Relaxed structures: Pm-3m LuMg(111) on Fm-3m Cu(111)

3 cells of LuMg(111) on 13 of Cu(111), with [11-2] along [3-41]; the film is strained by +0.1% and +0.1% in the plane and +0.1% along its normal. The learned potential PET-MAD placed the film on the substrate, for up to three pairs of terminations. DFT then relaxed up to 6 Å on each side of the interface, with the rest of the substrate held and the rest of the film rigid, and the same atoms of each slab alone.

The interface (78 Cu, 18 Lu and 18 Mg atoms), relaxed in r2SCAN+rVV10:
114
Lattice="-2.5239 8.7432 0 -6.3098 -6.5574 0 0 0 38.4" pbc="T T F"
Cu -6.309 -3.648 7.548
Cu -3.785 -3.648 7.548
Cu -7.571 -1.462 7.548
Cu -5.047 -1.462 7.548
Cu -2.523 -1.462 7.548
Cu -6.309 0.724 7.548
Cu -3.785 0.724 7.548
Cu -1.261 0.724 7.548
Cu -7.571 2.909 7.548
Cu -5.047 2.909 7.548
Cu -2.523 2.909 7.548
Cu -3.785 5.095 7.548
Cu -2.523 7.281 7.548
Cu -6.31 -5.106 9.575
Cu -5.048 -2.92 9.575
Cu -6.31 -0.734 9.575
Cu -3.786 -0.734 9.575
Cu -1.262 -0.734 9.575
Cu -7.572 1.452 9.575
Cu -5.048 1.452 9.575
Cu -2.524 1.452 9.575
Cu -6.31 3.638 9.575
Cu -3.786 3.638 9.575
Cu -1.262 3.638 9.575
Cu -5.048 5.823 9.575
Cu -2.524 5.823 9.575
Cu -5.043 -4.369 11.608
Cu -6.305 -2.184 11.608
Cu -3.781 -2.184 11.608
Cu -7.567 0.002 11.608
Cu -5.043 0.002 11.608
Cu -2.519 0.002 11.608
Cu -8.829 2.188 11.608
Cu -6.305 2.188 11.608
Cu -3.781 2.188 11.608
Cu -1.257 2.188 11.608
Cu -5.043 4.374 11.608
Cu -2.519 4.374 11.608
Cu -3.781 6.559 11.608
Cu -2.505 -1.464 13.63
Cu -7.569 -1.44 13.645
Cu -3.812 0.727 13.629
Cu -1.259 0.763 13.627
Cu -6.303 -3.631 13.659
Cu -3.796 -3.635 13.68
Cu -5.061 -1.462 13.668
Cu -6.313 0.745 13.672
Cu -7.562 2.912 13.676
Cu -5.039 2.935 13.682
Cu -2.53 2.937 13.669
Cu -3.782 5.098 13.671
Cu -2.514 7.295 13.667
Cu -3.732 -0.764 15.617
Cu -1.265 -0.62 15.628
Cu -2.617 1.431 15.626
Cu -6.274 -5.062 15.685
Cu -6.34 -0.708 15.719
Cu -5.088 1.508 15.714
Cu -6.315 3.671 15.735
Cu -1.257 3.716 15.679
Cu -5.048 5.814 15.707
Cu -2.502 5.825 15.709
Cu -5.068 -2.872 15.791
Cu -7.601 1.451 15.782
Cu -3.755 3.658 15.8
Cu -4.923 -0.073 17.517
Cu -1.401 2.204 17.453
Cu -3.723 6.736 17.508
Cu -3.691 -2.146 17.806
Cu -0.064 0.126 17.803
Cu -3.814 2.14 17.839
Cu -6.385 2.255 17.834
Cu -5.034 4.331 17.848
Cu -5.003 -4.283 17.885
Cu -6.316 -2.125 17.961
Cu -7.588 0.033 17.996
Cu -2.506 4.394 18.065
Cu -2.529 0.04 18.64
Lu -6.933 -4.327 19.777
Lu -5.469 0.732 19.795
Lu -4.26 5.985 19.801
Mg -4.724 -2.182 20.262
Mg -8.441 1.537 20.268
Mg -3.5 3.033 20.325
Lu -7.649 -1.389 21.444
Lu -6.417 3.717 21.429
Lu -2.616 0.058 21.529
Mg -6.815 -4.297 22.761
Mg -5.592 0.827 22.767
Mg -4.317 5.856 22.766
Lu -4.734 -2.103 23.493
Lu -8.536 1.513 23.495
Lu -3.454 2.972 23.521
Mg -7.698 -1.385 24.741
Mg -2.65 0.073 24.741
Mg -6.436 3.716 24.741
Lu -6.856 -4.299 25.813
Lu -5.594 0.801 25.813
Lu -4.332 5.901 25.813
Mg -4.75 -2.113 26.759
Mg -8.536 1.53 26.759
Mg -3.488 2.987 26.759
Lu -7.698 -1.384 27.94
Lu -2.65 0.073 27.94
Lu -6.436 3.716 27.94
Mg -6.854 -4.303 29.155
Mg -5.592 0.797 29.155
Mg -4.33 5.897 29.155
Lu -4.752 -2.115 29.821
Lu -8.537 1.527 29.821
Lu -3.49 2.985 29.821
Mg -7.695 -1.382 30.936
Mg -2.647 0.075 30.936
Mg -6.433 3.718 30.936

The strained slab of Pm-3m LuMg(111) alone (18 Lu and 18 Mg atoms), relaxed in r2SCAN+rVV10:
36
Lattice="-2.5239 8.7432 0 -6.3098 -6.5574 0 0 0 25.6" pbc="T T F"
Lu -6.792 -4.324 7.106
Lu -5.53 0.777 7.106
Lu -4.268 5.877 7.106
Mg -4.702 -2.135 8.042
Mg -8.488 1.508 8.042
Mg -3.44 2.965 8.042
Lu -7.645 -1.407 9.051
Lu -2.598 0.05 9.051
Lu -6.383 3.693 9.051
Mg -6.809 -4.321 10.211
Mg -5.548 0.779 10.211
Mg -4.285 5.879 10.211
Lu -4.714 -2.134 11.221
Lu -8.5 1.509 11.221
Lu -3.452 2.966 11.221
Mg -7.666 -1.405 12.317
Mg -2.618 0.052 12.317
Mg -6.404 3.695 12.317
Lu -6.825 -4.32 13.389
Lu -5.563 0.781 13.389
Lu -4.301 5.881 13.389
Mg -4.718 -2.134 14.335
Mg -8.504 1.509 14.335
Mg -3.456 2.967 14.335
Lu -7.666 -1.405 15.516
Lu -2.618 0.052 15.516
Lu -6.404 3.695 15.516
Mg -6.822 -4.324 16.731
Mg -5.56 0.776 16.731
Mg -4.298 5.876 16.731
Lu -4.72 -2.136 17.397
Lu -8.506 1.507 17.397
Lu -3.458 2.964 17.397
Mg -7.664 -1.403 18.512
Mg -2.616 0.054 18.512
Mg -6.402 3.697 18.512

The interface (78 Cu, 18 Lu and 18 Mg atoms), relaxed in r2SCAN+rVV10:
114
Lattice="-2.5239 8.7432 0 -6.3098 -6.5574 0 0 0 38.4" pbc="T T F"
Cu -6.309 -3.648 7.545
Cu -3.785 -3.648 7.545
Cu -7.571 -1.462 7.545
Cu -5.047 -1.462 7.545
Cu -2.523 -1.462 7.545
Cu -6.309 0.724 7.545
Cu -3.785 0.724 7.545
Cu -1.261 0.724 7.545
Cu -7.571 2.909 7.545
Cu -5.047 2.909 7.545
Cu -2.523 2.909 7.545
Cu -3.785 5.095 7.545
Cu -2.523 7.281 7.545
Cu -6.31 -5.106 9.572
Cu -5.048 -2.92 9.572
Cu -6.31 -0.734 9.572
Cu -3.786 -0.734 9.572
Cu -1.262 -0.734 9.572
Cu -7.572 1.452 9.572
Cu -5.048 1.452 9.572
Cu -2.524 1.452 9.572
Cu -6.31 3.638 9.572
Cu -3.786 3.638 9.572
Cu -1.262 3.638 9.572
Cu -5.048 5.823 9.572
Cu -2.524 5.823 9.572
Cu -5.043 -4.369 11.605
Cu -6.305 -2.184 11.605
Cu -3.781 -2.184 11.605
Cu -7.567 0.002 11.605
Cu -5.043 0.002 11.605
Cu -2.519 0.002 11.605
Cu -8.829 2.188 11.605
Cu -6.305 2.188 11.605
Cu -3.781 2.188 11.605
Cu -1.257 2.188 11.605
Cu -5.043 4.374 11.605
Cu -2.519 4.374 11.605
Cu -3.781 6.559 11.605
Cu -6.319 -3.63 13.643
Cu -3.779 -3.626 13.643
Cu -2.52 -1.435 13.648
Cu -3.784 0.741 13.638
Cu -7.568 2.914 13.644
Cu -7.576 -1.443 13.668
Cu -5.053 -1.448 13.659
Cu -6.299 0.727 13.651
Cu -1.261 0.734 13.653
Cu -5.049 2.93 13.655
Cu -2.536 2.925 13.65
Cu -3.779 5.113 13.67
Cu -2.524 7.288 13.671
Cu -6.292 -5.068 15.661
Cu -5.054 -2.926 15.677
Cu -6.32 -0.732 15.728
Cu -3.811 -0.693 15.683
Cu -1.245 -0.697 15.724
Cu -7.526 1.441 15.681
Cu -5.032 1.491 15.684
Cu -2.529 1.456 15.68
Cu -1.321 3.643 15.678
Cu -6.343 3.682 15.676
Cu -3.814 3.678 15.726
Cu -5.048 5.909 15.674
Cu -2.532 5.847 15.771
Cu -6.382 -2.323 17.639
Cu -8.635 2.244 17.637
Cu -5.152 4.558 17.647
Cu -3.909 -2.113 17.717
Cu -1.214 2.091 17.713
Cu -6.202 2.323 17.72
Cu -2.579 -0.023 17.758
Cu -5.066 0.122 17.763
Cu -3.689 2.186 17.75
Cu -7.55 0.005 17.892
Cu -2.547 4.392 17.885
Cu -3.774 6.624 17.872
Cu -5.04 -4.331 18.613
Mg -5.774 -1.291 19.742
Mg -1.001 0.005 19.741
Mg -4.527 3.489 19.736
Lu -2.947 -2.364 20.243
Lu -6.863 1.576 20.254
Lu -1.506 3 20.251
Mg -3.759 0.725 21.274
Mg -2.489 5.836 21.322
Mg -5.016 -4.37 21.521
Lu -5.857 -1.423 22.711
Lu -0.827 -0.026 22.712
Lu -4.546 3.627 22.708
Mg -2.921 -2.214 23.582
Mg -6.696 1.484 23.58
Mg -1.604 2.906 23.586
Lu -4.985 -4.382 24.725
Lu -3.723 0.719 24.725
Lu -2.461 5.819 24.725
Mg -5.826 -1.467 25.797
Mg -0.778 -0.01 25.797
Mg -4.564 3.633 25.797
Lu -2.882 -2.193 26.818
Lu -6.668 1.45 26.818
Lu -1.62 2.907 26.818
Mg -4.985 -4.385 27.901
Mg -3.723 0.715 27.901
Mg -2.461 5.816 27.901
Lu -5.827 -1.471 29.041
Lu -0.779 -0.014 29.041
Lu -4.565 3.629 29.041
Mg -2.882 -2.199 29.983
Mg -6.668 1.444 29.983
Mg -1.62 2.901 29.983
Lu -4.986 -4.383 31
Lu -3.724 0.717 31
Lu -2.462 5.817 31

The strained slab of Pm-3m LuMg(111) alone (18 Lu and 18 Mg atoms), relaxed in r2SCAN+rVV10:
36
Lattice="-2.5239 8.7432 0 -6.3098 -6.5574 0 0 0 25.6" pbc="T T F"
Mg -5.851 -1.462 7.041
Mg -0.803 -0.005 7.041
Mg -4.589 3.638 7.041
Lu -2.918 -2.188 8.176
Lu -6.704 1.455 8.176
Lu -1.656 2.912 8.176
Mg -5.015 -4.376 8.861
Mg -3.753 0.724 8.861
Mg -2.491 5.825 8.861
Lu -5.853 -1.462 10.073
Lu -0.805 -0.005 10.073
Lu -4.591 3.638 10.073
Mg -2.91 -2.19 11.235
Mg -6.696 1.453 11.235
Mg -1.648 2.91 11.235
Lu -5.007 -4.378 12.231
Lu -3.745 0.723 12.231
Lu -2.483 5.823 12.231
Mg -5.848 -1.463 13.303
Mg -0.8 -0.006 13.303
Mg -4.586 3.637 13.303
Lu -2.904 -2.189 14.325
Lu -6.69 1.454 14.325
Lu -1.642 2.911 14.325
Mg -5.008 -4.38 15.408
Mg -3.745 0.72 15.408
Mg -2.483 5.82 15.408
Lu -5.849 -1.467 16.547
Lu -0.801 -0.01 16.547
Lu -4.587 3.633 16.547
Mg -2.904 -2.195 17.49
Mg -6.69 1.448 17.49
Mg -1.642 2.905 17.49
Lu -5.008 -4.379 18.507
Lu -3.747 0.721 18.507
Lu -2.485 5.821 18.507
